Relaxed surfaces of Ti2V3C4 (C2/m)

Miller indices refer to the conventional cell with roughly a = 9.8 Å, b = 3.0 Å, c = 7.3 Å, beta = 118.8°. A slab's termination, or an adsorbate's site, needn't be the most stable one. Unless it was free, the lattice is the bulk crystal's, which may come from another functional.

A (31-2) slab (16 C, 8 Ti and 12 V atoms), relaxed in RPBE:
36
Lattice="6.6679 0 0 -0.036 6.7474 0 0 0 21.1509" pbc="T T F"
C 2.01 0.675 7.345
C 5.925 1.991 7.291
C 0.701 4.741 7.324
C 4.59 6.066 7.336
Ti 1.229 2.64 7.419
Ti 5.405 4.107 7.449
V 0.02 0.012 7.567
V 4.03 1.17 7.551
V 2.543 5.533 7.576
V 2.021 0.578 9.547
C 3.969 1.325 9.507
Ti 5.954 2.017 9.471
C 5.324 4.065 9.524
C 2.611 5.41 9.525
C -0.036 6.745 9.542
Ti 3.357 3.412 9.565
V 0.578 4.826 9.569
V 4.641 6.065 9.579
C 1.963 0.67 11.627
Ti 3.93 1.323 11.586
C 3.318 3.41 11.643
V 5.266 4.157 11.604
C 0.619 4.737 11.608
V 2.61 5.418 11.572
C 4.641 6.072 11.626
V 0.005 6.656 11.582
Ti 1.333 2.717 11.68
V 3.257 3.565 13.6
V 0.599 4.723 13.583
V 4.708 5.949 13.575
Ti 1.883 0.628 13.701
Ti 6.059 2.094 13.732
C 5.277 4.06 13.805
C 2.661 5.416 13.815
C 6.55 6.741 13.827
C 1.362 2.744 13.859

A (31-2) slab with H added as an adsorbate (16 C, 1 H, 8 Ti and 12 V atoms), relaxed in RPBE with the first 18 atoms held:
37
Lattice="6.6679 0 0 -0.036 6.7474 0 0 0 21.1509" pbc="T T F"
C 5.925 1.991 6.041
C 2.01 0.675 6.095
C 0.701 4.741 6.074
C 4.59 6.066 6.086
Ti 1.229 2.64 6.169
Ti 5.405 4.107 6.199
V 0.02 0.012 6.317
V 4.03 1.17 6.301
V 2.543 5.533 6.326
Ti 5.954 2.017 8.221
V 2.021 0.578 8.297
C 3.969 1.325 8.257
Ti 3.357 3.412 8.315
C 5.324 4.065 8.274
V 0.578 4.826 8.319
C 2.611 5.41 8.275
V 4.641 6.065 8.329
C -0.036 6.745 8.292
Ti 3.931 1.321 10.33
V 2.607 5.413 10.319
V 0.002 6.654 10.331
C 1.96 0.666 10.375
Ti 1.329 2.715 10.428
C 3.314 3.41 10.392
V 5.262 4.158 10.358
C 0.616 4.734 10.361
C 4.635 6.069 10.373
V 0.583 4.714 12.336
V 4.699 5.958 12.323
Ti 1.881 0.62 12.444
V 3.256 3.57 12.351
H 4.047 1.204 12.466
Ti 6.061 2.076 12.459
C 1.367 2.737 12.612
C 5.27 4.047 12.561
C 2.652 5.406 12.56
C 6.554 6.725 12.578
